Relaxed structures from a DFT study of Ta on Si's site in Si3N4 (P63/m)

They can include metastable forms and reference structures, such as a clean host or a free molecule. Learned potentials proposed many of the starting structures, and made any amorphous part.

A periodic cell (N96Si71Ta, charge +1), relaxed in HSE06:
168
Lattice="0 -13.173 0 11.4082 -6.5865 0 -3.8027 6.5865 11.6245" pbc="T T T"
N 8.64 -15.365 0.72
Si 5.477 -14.711 0.723
Si 10.035 -14.335 0.716
Ta 2.496 -14.231 0.726
N 5.086 -12.999 0.724
N 1.384 -11.229 0.727
N 8.986 -11.202 0.719
Si -0.214 -10.506 0.726
Si 7.399 -10.509 0.723
N 0.007 -8.792 0.724
N 7.611 -8.796 0.729
N 4.827 -8.733 0.732
Si 1.591 -8.107 0.728
Si 9.198 -8.117 0.727
Si 6.245 -7.74 0.737
N 1.411 -6.383 0.728
N 9.032 -6.391 0.727
N 5.207 -4.694 0.733
Si 3.634 -4.018 0.73
N 3.932 -2.314 0.726
N 0.959 -2.201 0.727
N 10.4 -17.592 2.185
Si 7.844 -15.863 2.179
N 6.271 -15.124 2.187
N 9.997 -13.381 2.161
Si 5.167 -12.013 2.187
Si 9.813 -11.661 2.17
Si 2.212 -11.543 2.237
N 6.587 -11.025 2.166
N 3.815 -10.94 2.181
Si 4.026 -9.226 2.184
N 2.424 -8.561 2.181
N 10.029 -8.56 2.189
N 6.229 -6.805 2.196
Si 1.382 -5.442 2.184
Si 8.999 -5.444 2.183
Si 6.04 -5.089 2.194
N 0.002 -4.403 2.187
N 2.792 -4.424 2.181
N 7.621 -4.4 2.18
Si 0.182 -2.696 2.219
N 2.407 -13.268 2.371
N 8.637 -15.359 3.629
Si 5.403 -14.687 3.633
Si 10.024 -14.32 3.615
N 5.2 -12.965 3.632
N 8.98 -11.203 3.616
Si -0.231 -10.476 3.648
Si 7.392 -10.51 3.625
N -0.007 -8.768 3.627
N 7.607 -8.796 3.636
N 4.824 -8.749 3.639
Si 1.589 -8.107 3.638
Si 9.193 -8.111 3.644
Si 6.237 -7.746 3.646
N 1.412 -6.383 3.635
N 9.02 -6.387 3.639
N 5.185 -4.614 3.629
Si 3.598 -3.916 3.635
N 1.02 -2.17 3.65
N 3.801 -2.188 3.626
N 1.368 -11.138 3.676
Si 2.423 -1.15 3.739
Si 5.178 -12.016 5.088
Si 2.205 -11.633 5.118
N 3.8 -10.973 5.087
N 6.582 -11 5.076
Si 4.013 -9.255 5.088
N 2.428 -8.553 5.087
N -1.416 -6.782 5.055
N 6.202 -6.789 5.09
Si 1.382 -5.43 5.085
Si 8.984 -5.434 5.091
Si -1.594 -5.058 5.069
Si 6.014 -5.066 5.088
N 0.001 -4.389 5.085
N 2.785 -4.407 5.084
N 7.603 -4.393 5.082
Si 0.208 -2.675 5.108
Si 7.816 -2.681 5.076
N -1.375 -1.972 5.094
N 6.231 -1.969 5.08
N -1.027 2.181 5.096
N 2.381 -0.19 5.155
N 8.624 -15.35 6.522
N 5.209 -12.969 6.536
N 8.975 -11.187 6.514
Si -0.218 -10.491 6.548
Si 7.387 -10.492 6.527
N -0.005 -8.775 6.533
N 4.822 -8.76 6.537
N 7.602 -8.778 6.54
Si 1.59 -8.103 6.537
Si 9.195 -8.106 6.545
Si -1.387 -7.738 6.49
Si 6.224 -7.737 6.541
N 1.407 -6.379 6.536
N 9.017 -6.38 6.543
N 5.176 -4.612 6.537
Si 3.59 -3.911 6.541
N 3.799 -2.194 6.542
Si 5.392 -1.52 6.534
N 1.369 -11.189 6.565
N 1.02 -2.177 6.556
Si 2.419 -1.154 6.585
N -1.424 -6.776 7.922
Si 5.18 -12.02 7.988
N 3.801 -10.977 7.993
N 6.579 -10.994 7.98
Si 4.016 -9.263 7.986
N 2.429 -8.553 7.99
N 6.193 -6.785 7.988
Si 1.376 -5.429 7.985
Si 6.013 -5.063 7.987
Si -1.599 -5.046 7.96
N -0.003 -4.388 7.995
N 2.782 -4.415 7.992
N 7.606 -4.39 7.988
Si 0.208 -2.672 8.004
Si 7.813 -2.677 7.971
N -1.375 -1.967 7.996
N 6.229 -1.974 7.984
N 2.399 -0.2 8.021
Si -2.422 1.155 7.994
Si 2.211 1.525 8.008
N -1.021 2.183 8.003
Si -1.38 -7.736 9.337
Si 7.374 -10.475 9.427
N -0.002 -8.774 9.45
N 4.835 -8.771 9.434
N 7.599 -8.768 9.445
Si 1.601 -8.1 9.438
Si 6.222 -7.732 9.437
N 1.398 -6.378 9.441
N -2.435 -4.551 9.402
N 5.178 -4.62 9.443
Si 3.591 -3.926 9.445
N 3.804 -2.211 9.447
Si -2.214 -1.521 9.444
Si 5.389 -1.525 9.434
N -2.391 0.204 9.445
N 5.216 0.199 9.439
N -2.783 4.417 9.428
N 1.022 -2.165 9.451
Si 2.434 -1.161 9.457
N 1.381 1.976 9.465
Si -0.206 2.673 9.451
N -1.396 -6.681 10.705
Si -1.591 -4.956 10.842
Si 5.196 -12.031 10.895
N 3.818 -10.986 10.896
N 6.597 -11.005 10.891
Si 4.042 -9.275 10.886
N 2.468 -8.537 10.883
N 6.194 -6.795 10.895
Si 1.364 -5.427 10.886
Si 6.01 -5.075 10.892
N 0.012 -4.354 10.901
N 2.785 -4.439 10.904
N 7.607 -4.403 10.887
Si 7.787 -2.696 10.858
Si 0.223 -2.64 10.905
N -1.378 -1.975 10.901
N 6.226 -1.974 10.889
N 2.426 -0.218 10.903
Si -2.421 1.145 10.895
Si 2.237 1.499 10.898
N -1.012 2.163 10.904

A periodic cell (N96Si71Ta, charge -3), relaxed in HSE06:
168
Lattice="0 -13.173 0 11.4082 -6.5865 0 -3.8027 6.5865 11.6245" pbc="T T T"
N 5.238 -13.03 0.569
N 8.631 -15.368 0.721
Si 5.48 -14.739 0.696
Si 10.008 -14.308 0.722
N 8.994 -11.186 0.712
N 1.326 -11.121 0.697
Si -0.237 -10.46 0.723
N 7.629 -8.773 0.705
N -0.019 -8.745 0.727
Si 1.591 -8.106 0.738
Si 9.221 -8.121 0.732
Si 6.25 -7.754 0.747
N 1.389 -6.382 0.72
N 9.047 -6.384 0.732
N 5.184 -4.741 0.73
Si 3.617 -3.985 0.716
N 4.008 -2.363 0.662
Si 7.371 -10.51 0.776
N 4.823 -8.733 0.75
N 1.045 -2.234 0.755
Ta 2.779 -13.994 0.973
Si 4.504 -12.464 2.084
Si 2.168 -11.718 2.125
N 10.377 -17.556 2.189
Si 7.82 -15.862 2.182
N 6.259 -15.141 2.194
N 9.954 -13.372 2.174
Si 9.794 -11.639 2.182
N 6.587 -10.965 2.164
Si 4.032 -9.277 2.21
N 10.039 -8.567 2.2
N 2.443 -8.519 2.182
N 6.232 -6.806 2.206
Si 1.36 -5.44 2.177
Si 9.004 -5.438 2.186
Si 6.019 -5.091 2.189
N 2.789 -4.461 2.169
N -0.016 -4.415 2.197
N 7.609 -4.407 2.183
Si 0.235 -2.685 2.176
N 3.731 -10.932 2.273
N 1.654 -0.172 2.516
N 8.62 -15.364 3.635
Si 5.321 -14.674 3.599
Si 10.003 -14.322 3.619
N 8.977 -11.196 3.645
Si -0.203 -10.477 3.643
Si 7.355 -10.519 3.567
N -0.023 -8.755 3.627
Si 1.586 -8.12 3.628
Si 9.201 -8.124 3.645
N 1.391 -6.39 3.634
N 9.03 -6.386 3.643
N 5.158 -4.598 3.626
Si 3.55 -3.892 3.613
N 3.698 -2.161 3.594
N 5.179 -12.973 3.664
N 1.391 -11.061 3.67
N 7.614 -8.781 3.674
N 4.819 -8.723 3.659
Si 6.244 -7.752 3.653
N 1 -2.354 3.719
Si 2.23 -1.15 3.737
Si 5.193 -12.003 5.059
Si 2.192 -11.622 5.08
N 3.801 -10.974 5.123
N 6.587 -10.98 5.084
Si 4.011 -9.264 5.085
N 2.429 -8.543 5.089
N -1.452 -6.804 5.071
N 6.198 -6.779 5.097
Si 1.371 -5.448 5.082
Si 8.983 -5.428 5.086
Si -1.626 -5.082 5.091
Si 5.998 -5.057 5.078
N -0.029 -4.446 5.149
N 2.779 -4.428 5.084
N 7.593 -4.394 5.076
Si 0.178 -2.743 5.141
Si 7.783 -2.674 5.072
N -1.379 -1.981 5.116
N 6.188 -1.989 5.062
N -1.032 2.185 5.096
N 2.323 -0.19 5.173
N 8.601 -15.359 6.524
N 5.223 -12.959 6.537
N 8.969 -11.201 6.549
Si -0.213 -10.496 6.544
Si 7.389 -10.494 6.528
N -0.011 -8.78 6.526
N 4.821 -8.756 6.539
Si 1.588 -8.113 6.535
Si -1.403 -7.75 6.513
Si 6.221 -7.736 6.541
N 1.415 -6.389 6.535
N 9.015 -6.38 6.541
N 5.169 -4.612 6.535
Si 3.582 -3.905 6.529
N 3.79 -2.189 6.531
Si 5.385 -1.509 6.523
N 1.374 -11.181 6.564
N 7.601 -8.773 6.563
Si 9.193 -8.107 6.554
N 1.013 -2.207 6.577
Si 2.399 -1.157 6.579
N -1.433 -6.8 7.943
Si 5.197 -12.019 7.988
N 3.809 -10.983 8.004
N 6.589 -10.988 7.993
Si 4.019 -9.268 7.985
N 2.435 -8.564 7.979
N 6.187 -6.786 7.991
Si 1.384 -5.43 7.976
Si -1.605 -5.073 8.012
Si 6.012 -5.062 7.984
N -0.004 -4.401 8.009
N 2.785 -4.401 7.983
N 7.603 -4.398 7.971
Si 0.207 -2.688 8.027
Si 7.811 -2.682 7.991
N -1.371 -1.963 8.006
N 6.228 -1.973 7.978
N 2.39 -0.205 8.022
Si -2.422 1.155 7.994
Si 2.214 1.523 8.001
N -1.016 2.17 7.998
Si 7.409 -10.49 9.446
N 0.011 -8.782 9.414
N 4.851 -8.781 9.425
Si 1.605 -8.101 9.436
Si -1.393 -7.746 9.405
Si 6.229 -7.734 9.443
N 1.445 -6.375 9.406
N 5.187 -4.607 9.431
Si 3.603 -3.905 9.441
N 3.82 -2.192 9.423
Si 5.415 -1.525 9.448
N -2.406 0.2 9.438
N 5.235 0.202 9.443
N -2.777 4.378 9.43
N 7.606 -8.769 9.454
N -2.413 -4.565 9.45
N 1.022 -2.164 9.464
Si -2.208 -1.523 9.458
Si 2.437 -1.164 9.462
N 1.384 1.963 9.458
Si -0.202 2.677 9.452
N -1.407 -6.727 10.72
N 2.499 -8.567 10.844
Si 5.201 -12.029 10.901
N 3.814 -11.001 10.898
N 6.564 -10.966 10.888
Si 4.048 -9.29 10.876
N 6.172 -6.782 10.889
Si 1.414 -5.404 10.854
Si -1.554 -5.065 10.947
Si 6.02 -5.046 10.896
N 0.035 -4.36 10.904
N 2.808 -4.384 10.88
N 7.612 -4.394 10.871
Si 0.224 -2.661 10.929
N 6.254 -1.969 10.894
N -1.365 -1.95 10.908
N 2.426 -0.226 10.905
Si -2.43 1.152 10.894
Si 2.226 1.489 10.904
N -1 2.123 10.883
Si -3.541 3.923 10.947

A periodic cell (N96Si71Ta, charge -2, net moment 1 μB), relaxed in HSE06:
168
Lattice="0 -13.173 0 11.4082 -6.5865 0 -3.8027 6.5865 11.6245" pbc="T T T"
Si -0.166 -10.535 0.604
N 8.619 -15.35 0.728
Si 5.405 -14.689 0.729
Si 10.022 -14.335 0.726
N 5.2 -12.969 0.714
N 1.444 -11.163 0.677
N 8.98 -11.182 0.706
Si 7.386 -10.508 0.722
N -0.003 -8.79 0.699
N 4.822 -8.773 0.721
N 7.586 -8.803 0.733
Si 1.585 -8.106 0.727
Si 9.169 -8.087 0.734
Si 6.225 -7.744 0.734
N 1.403 -6.374 0.733
N 8.909 -6.407 0.742
N 5.164 -4.622 0.735
Si 3.595 -3.898 0.742
N 1.017 -2.161 0.723
N 3.812 -2.186 0.729
Si 2.426 -1.143 0.725
N 10.41 -17.786 1.841
N 9.927 -13.335 2.147
Si 7.819 -15.878 2.179
N 6.248 -15.115 2.188
N 2.394 -13.37 2.169
Si 5.152 -12.023 2.171
Si 2.172 -11.632 2.197
Si 9.812 -11.616 2.159
N 3.792 -10.975 2.165
N 6.583 -11.045 2.163
Si 4.007 -9.265 2.176
N 10.01 -8.603 2.172
N 2.441 -8.526 2.175
N 6.151 -6.806 2.187
Si 1.396 -5.405 2.176
Si 5.994 -5.079 2.191
N 0.005 -4.381 2.175
N 2.777 -4.366 2.183
N 7.551 -4.389 2.172
Si 0.203 -2.66 2.176
Si 8.999 -5.371 2.324
N 8.705 -15.415 3.633
Si 5.392 -14.683 3.634
Si 10.001 -14.219 3.628
N 5.183 -12.965 3.629
N 1.361 -11.219 3.634
N 8.981 -11.189 3.623
Si 7.368 -10.545 3.621
Ta -0.613 -10.383 3.636
N 4.813 -8.78 3.632
N 7.559 -8.848 3.628
N 0.013 -8.499 3.627
Si 9.155 -8.19 3.632
Si 1.626 -8.039 3.631
Si 6.218 -7.757 3.634
N 8.897 -6.524 3.634
N 1.509 -6.308 3.633
N 5.144 -4.626 3.64
Si 3.583 -3.892 3.644
N 1.01 -2.157 3.631
N 3.799 -2.179 3.638
Si 2.413 -1.129 3.634
Si 8.999 -5.37 4.944
Si 5.153 -12.024 5.089
Si 2.173 -11.631 5.072
N 3.793 -10.975 5.098
N 6.584 -11.047 5.076
Si 4.008 -9.266 5.088
N 2.441 -8.528 5.086
N -1.48 -6.751 5.11
N 6.151 -6.805 5.082
Si 1.397 -5.405 5.089
Si 5.993 -5.078 5.089
Si -1.594 -5.031 5.087
N 0.006 -4.381 5.08
N 2.778 -4.366 5.106
N 7.551 -4.389 5.103
Si 0.203 -2.66 5.086
Si 7.817 -2.705 5.087
N -1.397 -2.013 5.092
N 6.246 -1.943 5.079
N 2.393 -0.197 5.099
N -0.989 1.957 5.427
N 8.616 -15.351 6.54
N 5.197 -12.97 6.545
N 8.985 -11.181 6.537
Si 7.389 -10.509 6.512
N 4.824 -8.772 6.541
N 7.588 -8.803 6.521
Si 1.587 -8.112 6.534
Si 9.169 -8.084 6.53
Si -1.386 -7.754 6.53
Si 6.228 -7.743 6.535
N 1.41 -6.377 6.531
N 8.901 -6.405 6.529
N 5.159 -4.624 6.547
N 1.018 -2.163 6.539
Si 5.402 -1.514 6.54
Si 2.425 -1.141 6.543
N 1.447 -11.162 6.593
N -0.003 -8.795 6.558
Si 3.593 -3.896 6.552
N 3.809 -2.186 6.55
Si -0.165 -10.541 6.662
Si 5.193 -12.027 8.005
N 3.831 -10.975 8.025
N 6.6 -11.021 7.955
Si 4.021 -9.261 7.994
N 2.435 -8.551 7.991
N -1.405 -6.796 7.985
N 6.176 -6.796 7.992
Si 1.382 -5.432 7.986
Si -1.583 -5.068 7.974
Si 6.02 -5.07 7.986
N 0.007 -4.389 7.974
N 2.78 -4.406 7.998
N 7.606 -4.391 8
Si 0.203 -2.666 7.985
Si 7.816 -2.683 7.993
N -1.378 -1.964 7.985
N 6.231 -1.97 7.995
N 2.401 -0.204 8.006
Si -2.42 1.137 7.952
Si 2.245 1.526 8.022
N -1.008 2.154 8.093
Si 7.409 -10.507 9.389
N 4.823 -8.759 9.449
N 7.609 -8.786 9.419
Si 1.597 -8.113 9.445
Si -1.376 -7.747 9.439
Si 6.228 -7.744 9.441
N 1.413 -6.387 9.435
N -2.405 -4.611 9.42
N 5.18 -4.618 9.438
Si 3.596 -3.914 9.446
N 1.017 -2.173 9.438
Si -2.211 -1.511 9.436
N -2.408 0.207 9.447
N -2.788 4.418 9.447
N 0.006 -8.788 9.461
N 3.801 -2.2 9.452
Si 5.393 -1.517 9.452
Si 2.421 -1.155 9.453
N 5.205 0.199 9.452
N 1.397 1.979 9.475
Si -0.2 2.663 9.499
N 6.602 -11.019 10.796
N 3.812 -10.981 10.909
Si 4.022 -9.273 10.901
N 2.437 -8.554 10.9
N -1.397 -6.792 10.885
N 6.194 -6.792 10.894
Si 1.387 -5.437 10.886
Si -1.561 -5.064 10.873
Si 6.015 -5.065 10.89
N 0.025 -4.388 10.862
N 2.793 -4.429 10.89
N 7.605 -4.386 10.9
Si 0.211 -2.67 10.893
Si 7.807 -2.666 10.9
N -1.371 -1.959 10.893
N 6.222 -1.972 10.903
N 2.374 -0.211 10.904
Si 5.193 1.134 10.943
Si -2.426 1.155 10.895
Si 2.226 1.518 10.922
N -1.024 2.178 10.935

A periodic cell (N96Si71Ta, charge -1), relaxed in HSE06:
168
Lattice="0 -13.173 0 11.4082 -6.5865 0 -3.8027 6.5865 11.6245" pbc="T T T"
Ta 10.836 -17.056 0.728
N 8.728 -15.451 0.727
Si 5.398 -14.686 0.727
Si 10.006 -14.233 0.722
N 5.188 -12.967 0.722
N 1.343 -11.276 0.729
N 8.978 -11.19 0.717
Si 7.371 -10.532 0.713
N 4.808 -8.778 0.726
N 7.571 -8.829 0.722
N -0.002 -8.565 0.722
Si 9.172 -8.184 0.726
Si 1.613 -8.051 0.726
Si 6.214 -7.76 0.728
N 8.979 -6.493 0.729
N 1.48 -6.325 0.729
N 5.149 -4.629 0.734
Si 3.586 -3.896 0.739
N 1.014 -2.162 0.726
N 3.807 -2.184 0.732
Si 2.421 -1.141 0.729
Si 8.984 -5.395 2.09
Si 7.822 -15.882 2.185
N 6.256 -15.12 2.171
N 2.398 -13.382 2.195
N 9.937 -13.344 2.198
Si 5.157 -12.024 2.18
Si 2.182 -11.655 2.177
Si 9.814 -11.62 2.179
N 3.784 -10.979 2.186
N 6.578 -11.031 2.166
Si 4.002 -9.267 2.181
N 10.019 -8.599 2.186
N 2.427 -8.541 2.18
N 6.166 -6.806 2.174
Si 1.395 -5.408 2.183
Si 5.991 -5.081 2.181
N 0.005 -4.385 2.175
N 2.779 -4.375 2.197
N 7.558 -4.399 2.188
Si 0.21 -2.667 2.182
N 10.332 -17.636 2.513
N 8.618 -15.346 3.636
Si 5.407 -14.69 3.631
Si 10.018 -14.326 3.633
N 5.199 -12.971 3.633
N 8.983 -11.184 3.629
Si 7.389 -10.506 3.603
N 4.819 -8.771 3.631
N 7.592 -8.797 3.616
Si 1.595 -8.097 3.635
Si 9.179 -8.096 3.626
Si 6.224 -7.746 3.627
N 1.416 -6.37 3.628
N 8.952 -6.399 3.621
N 5.164 -4.625 3.637
Si 3.594 -3.901 3.645
N 1.022 -2.168 3.635
N 3.815 -2.191 3.641
Si 2.43 -1.152 3.642
N 1.408 -11.189 3.677
N 0.004 -8.768 3.669
Si -0.172 -10.492 3.785
N 6.593 -11.016 5.044
Si 5.188 -12.027 5.091
Si 2.234 -11.655 5.114
N 3.819 -10.978 5.107
Si 4.019 -9.263 5.087
N 2.435 -8.552 5.087
N -1.408 -6.79 5.085
N 6.184 -6.795 5.08
Si 1.383 -5.427 5.083
Si 8.991 -5.446 5.062
Si -1.584 -5.063 5.071
Si 6.02 -5.069 5.079
N 0.006 -4.387 5.073
N 2.782 -4.405 5.091
N 7.61 -4.392 5.087
Si 0.207 -2.667 5.083
Si 7.818 -2.68 5.088
N -1.376 -1.965 5.081
N 6.234 -1.971 5.087
N 2.402 -0.208 5.1
N -1.009 2.163 5.193
N 8.623 -15.343 6.541
N 5.207 -12.974 6.542
N 8.998 -11.196 6.517
Si 7.406 -10.503 6.472
N 4.825 -8.761 6.538
N 7.609 -8.784 6.51
Si 1.598 -8.11 6.542
Si 9.198 -8.1 6.532
Si -1.376 -7.745 6.536
Si 6.228 -7.742 6.531
N 1.412 -6.384 6.531
N 9.005 -6.38 6.544
N 5.181 -4.614 6.53
Si 3.596 -3.913 6.539
N 1.019 -2.174 6.537
N 3.803 -2.199 6.545
Si 5.394 -1.52 6.542
Si 2.424 -1.157 6.549
N 1.395 -11.197 6.569
Si -0.198 -10.505 6.605
N 0.007 -8.786 6.559
N 6.598 -11.01 7.885
Si 5.194 -12.036 8.02
N 3.815 -10.981 8.005
Si 4.022 -9.27 7.992
N 2.438 -8.555 7.994
N -1.398 -6.794 7.983
N 6.191 -6.787 7.981
Si 1.385 -5.436 7.983
Si -1.571 -5.068 7.97
Si 6.014 -5.06 7.982
N 0.015 -4.39 7.969
N 2.789 -4.423 7.985
N 7.605 -4.385 7.991
Si 0.212 -2.673 7.989
Si 7.811 -2.667 7.993
N -1.371 -1.962 7.988
N 6.226 -1.971 7.995
N 2.384 -0.211 8.002
Si -2.425 1.158 7.992
Si 2.227 1.516 8.016
N -1.022 2.178 8.034
Si 7.433 -10.49 9.293
N 4.818 -8.76 9.443
N 7.609 -8.766 9.402
Si 1.607 -8.103 9.448
Si -1.371 -7.74 9.441
Si 6.215 -7.736 9.435
N 1.4 -6.383 9.436
N -2.395 -4.602 9.405
N 5.176 -4.598 9.426
Si 3.583 -3.918 9.439
N 1.015 -2.185 9.445
N 3.788 -2.211 9.45
Si -2.209 -1.507 9.441
Si 5.375 -1.512 9.449
N -2.782 4.42 9.442
N 0.015 -8.777 9.452
Si 2.42 -1.161 9.453
N -2.394 0.217 9.453
N 5.153 0.186 9.462
N 1.366 1.963 9.457
Si -0.205 2.684 9.467
N 6.53 -11.047 10.566
N 3.757 -10.986 10.898
Si 4.021 -9.296 10.894
N 2.456 -8.533 10.908
N -1.404 -6.795 10.887
N 6.133 -6.756 10.87
Si 1.354 -5.436 10.89
Si -1.622 -5.068 10.905
Si 6.009 -5.033 10.879
N -0.019 -4.392 10.891
N 2.775 -4.443 10.883
N 7.609 -4.384 10.894
Si 0.198 -2.68 10.896
Si 7.815 -2.666 10.895
N -1.376 -1.953 10.896
N 6.215 -2.014 10.89
N 2.364 -0.22 10.907
Si -2.41 1.179 10.898
Si 2.191 1.505 10.911
N -1.024 2.211 10.908
Si 5.184 -11.981 10.992

A periodic cell (N96Si71Ta, charge +1), relaxed in HSE06:
168
Lattice="0 -13.173 0 11.4082 -6.5865 0 -3.8027 6.5865 11.6245" pbc="T T T"
Ta 11.076 -17.068 0.725
N 8.714 -15.44 0.724
Si 5.401 -14.683 0.722
Si 10.002 -14.246 0.722
N 5.208 -12.961 0.718
N 1.426 -11.241 0.726
N 8.986 -11.179 0.719
Si 7.397 -10.487 0.715
N 4.823 -8.758 0.727
N 7.611 -8.77 0.723
N 0.038 -8.609 0.725
Si 9.205 -8.104 0.725
Si 1.662 -8.015 0.729
Si 6.226 -7.74 0.728
N 9.032 -6.359 0.726
N 1.461 -6.315 0.732
N 5.149 -4.624 0.731
Si 3.58 -3.893 0.736
N 1.019 -2.154 0.726
N 3.812 -2.182 0.728
Si 2.43 -1.147 0.726
Si 7.82 -15.864 2.186
N 6.254 -15.128 2.165
N 2.399 -13.379 2.188
N 9.962 -13.352 2.187
Si 5.192 -12.016 2.169
Si 2.244 -11.666 2.219
Si 9.815 -11.62 2.178
N 3.812 -10.969 2.186
N 6.59 -10.997 2.16
Si 4.021 -9.253 2.183
N 2.435 -8.542 2.18
N 10.035 -8.542 2.184
N 6.202 -6.791 2.181
Si 8.89 -5.484 2.236
Si 1.387 -5.397 2.193
Si 5.976 -5.072 2.183
N 0 -4.372 2.179
N 2.779 -4.375 2.195
N 7.567 -4.397 2.18
Si 0.215 -2.656 2.182
N 10.286 -17.626 2.37
N 8.628 -15.359 3.631
Si 5.406 -14.688 3.624
Si 10.018 -14.322 3.632
N 5.212 -12.966 3.615
N 1.369 -11.203 3.649
N 8.983 -11.185 3.629
Si 7.389 -10.504 3.614
N -0.006 -8.786 3.625
N 4.821 -8.757 3.634
N 7.596 -8.794 3.626
Si 1.592 -8.098 3.634
Si 9.187 -8.134 3.647
Si 6.226 -7.742 3.637
N 1.404 -6.375 3.628
N 5.165 -4.619 3.639
Si 3.59 -3.897 3.645
N 1.021 -2.167 3.638
N 3.814 -2.186 3.636
Si 2.428 -1.155 3.644
Si -0.216 -10.498 3.738
N 8.961 -6.418 3.675
Si 5.177 -12.023 5.068
Si 2.213 -11.654 5.107
N 3.8 -10.976 5.085
N 6.581 -11.007 5.054
Si 4.012 -9.26 5.084
N 2.424 -8.557 5.083
N -1.41 -6.79 5.08
N 6.193 -6.792 5.086
Si 1.38 -5.43 5.087
Si 8.971 -5.445 5.118
Si -1.587 -5.062 5.075
Si 6.009 -5.068 5.087
N 0.003 -4.39 5.081
N 2.779 -4.406 5.089
N 7.603 -4.394 5.086
Si 0.214 -2.674 5.09
Si 7.817 -2.679 5.087
N -1.375 -1.978 5.095
N 6.235 -1.972 5.075
N 2.395 -0.203 5.093
N -1.026 2.158 5.154
N 8.626 -15.349 6.535
N 5.2 -12.978 6.513
N 8.982 -11.201 6.521
Si 7.394 -10.504 6.49
N 0 -8.785 6.541
N 4.82 -8.764 6.535
N 7.602 -8.788 6.533
Si 1.591 -8.107 6.54
Si 9.194 -8.115 6.547
Si -1.38 -7.742 6.533
Si 6.222 -7.743 6.536
N 1.406 -6.384 6.536
N 5.175 -4.616 6.536
Si 3.589 -3.913 6.54
N 1.017 -2.173 6.543
N 3.8 -2.199 6.539
Si 5.392 -1.528 6.526
Si 2.422 -1.156 6.544
N 1.376 -11.199 6.556
Si -0.211 -10.5 6.584
N 9.006 -6.392 6.564
N 6.58 -11.017 7.921
Si 5.169 -12.033 7.959
N 3.802 -10.98 7.995
Si 4.013 -9.265 7.984
N 2.432 -8.555 7.991
N -1.406 -6.79 7.983
N 6.192 -6.791 7.989
Si 1.378 -5.433 7.986
Si -1.589 -5.067 7.97
Si 6.013 -5.062 7.985
N -0.001 -4.39 7.988
N 2.78 -4.416 7.988
N 7.606 -4.391 7.992
Si 0.21 -2.673 7.993
Si 7.819 -2.675 7.987
N -1.38 -1.974 8.002
N 6.231 -1.978 7.979
N 2.391 -0.205 7.995
Si -2.426 1.154 8.007
Si 2.21 1.518 8.003
N -1.026 2.178 8.02
Si 7.39 -10.499 9.336
N 0.012 -8.772 9.446
N 4.825 -8.772 9.44
N 7.599 -8.786 9.449
Si 1.604 -8.099 9.444
Si -1.374 -7.742 9.433
Si 6.214 -7.735 9.437
N 1.412 -6.377 9.442
N -2.433 -4.617 9.427
N 5.178 -4.599 9.433
Si 3.585 -3.917 9.436
N 1.018 -2.171 9.444
N 3.793 -2.207 9.444
Si -2.212 -1.513 9.45
Si 5.384 -1.548 9.426
Si 2.424 -1.156 9.443
N 5.158 0.168 9.402
N -2.781 4.419 9.439
N -2.402 0.21 9.464
N 1.364 1.969 9.45
Si -0.211 2.69 9.457
N 6.484 -11.04 10.705
Si 5.087 1.102 10.841
N 3.765 -10.984 10.9
Si 4.018 -9.277 10.886
N 2.452 -8.54 10.903
N -1.403 -6.793 10.889
N 6.159 -6.765 10.882
Si 1.39 -5.429 10.891
Si -1.559 -5.08 10.858
Si 6.011 -5.033 10.885
N 0.009 -4.382 10.886
N 2.788 -4.409 10.894
N 7.605 -4.372 10.895
Si 0.219 -2.667 10.895
Si 7.821 -2.656 10.894
N -1.367 -1.956 10.903
N 6.232 -1.956 10.89
N 2.399 -0.205 10.9
Si -2.417 1.19 10.897
Si 2.175 1.515 10.904
N -1.025 2.211 10.902
